Relaxed point defects in Ba2CrFeO8 (P21/m)

Each is one defect in a periodic cell, named by the atoms that it adds and removes. Nearby atoms may have rearranged, and its site needn't be the most stable one. Unless it was free, the lattice is the bulk crystal's, which may come from another functional.

One O vacancy (Ba16Cr8Fe8O63), relaxed in r2SCAN+U:
95
Lattice="9.0907 0 7.3149 18.2001 0 -0.0231 9.0814 11.005 14.6413" pbc="T T T"
Ba 15.191 1.376 2.504
Ba 6.202 1.376 2.64
O 10.61 1.376 3.886
O 20.001 1.376 3.937
O 17.312 1.376 4.455
O 7.994 1.376 4.666
O 14.396 0.056 4.964
O 14.396 2.695 4.964
Cr 9.558 1.376 5.137
Cr 18.824 1.376 5.069
O 5.2 2.792 5.175
Fe 14.154 1.376 5.921
O 19.03 0.05 6.024
Fe 23.129 1.376 5.969
O 19.03 2.701 6.024
O 9.828 0.041 6.059
O 9.828 2.71 6.059
Ba 7.37 4.242 6.125
Ba 16.531 4.051 6.158
O 12.613 1.376 6.441
O 15.294 1.376 7.091
O 22.595 1.376 7.515
O 11.929 4.109 7.566
O 21.078 4.08 7.563
O 14.616 4.188 8.109
O 23.749 4.122 8.271
Ba 10.742 1.376 8.501
Ba 19.952 1.376 8.453
O 26.39 2.773 8.509
O 17.456 2.782 8.61
O 8.353 5.434 8.61
O 17.391 5.445 8.578
Fe 13.103 4.138 8.697
Fe 22.193 4.126 8.754
Cr 8.508 4.06 9.509
Cr 17.62 4.127 9.54
O 12.859 5.47 9.638
O 21.941 5.497 9.635
O 12.927 2.817 9.668
O 21.924 2.88 9.803
Ba 24.381 6.836 9.772
Ba 15.281 6.92 9.783
O 10.039 3.936 10.057
O 19.125 4.185 10.156
O 16.462 4.094 10.697
O 25.617 4.095 10.699
O 10.702 6.79 11.166
O 19.802 6.966 11.154
O 17.16 6.87 11.786
O 26.26 6.886 11.774
Ba 11.977 4.212 12.042
Ba 21.043 4.119 12.12
O 14.37 5.624 12.169
O 23.47 8.133 12.157
O 23.493 5.489 12.253
Cr 27.788 6.848 12.335
Cr 18.688 6.908 12.347
O 14.393 8.267 12.265
Fe 23.251 6.841 13.155
Fe 14.151 6.915 13.167
O 27.993 5.525 13.292
O 18.939 5.576 13.28
O 9.839 8.181 13.291
O 18.893 8.231 13.303
Ba 25.561 9.515 13.429
Ba 16.522 9.705 13.485
O 12.612 6.89 13.701
O 21.712 6.866 13.689
O 15.293 6.824 14.329
O 24.393 6.932 14.318
O 11.92 9.647 14.892
O 21.069 9.677 14.889
O 14.606 9.569 15.435
O 23.74 9.634 15.597
Ba 19.831 6.9 15.72
Ba 28.931 6.857 15.708
O 26.381 10.983 15.835
O 17.382 8.312 15.904
O 26.544 8.322 15.913
O 17.447 10.974 15.936
Fe 13.093 9.618 16.023
Fe 22.184 9.63 16.081
Cr 26.699 9.696 16.812
O 31.05 8.286 16.941
Cr 17.61 9.63 16.866
O 21.931 8.259 16.961
O 12.918 10.939 16.994
O 21.915 10.877 17.129
O 28.23 9.82 17.36
O 19.116 9.571 17.483
O 16.453 9.662 18.024
O 25.608 9.661 18.025
Ba 30.168 9.545 19.345
Ba 21.033 9.637 19.446
O 32.481 10.965 19.793
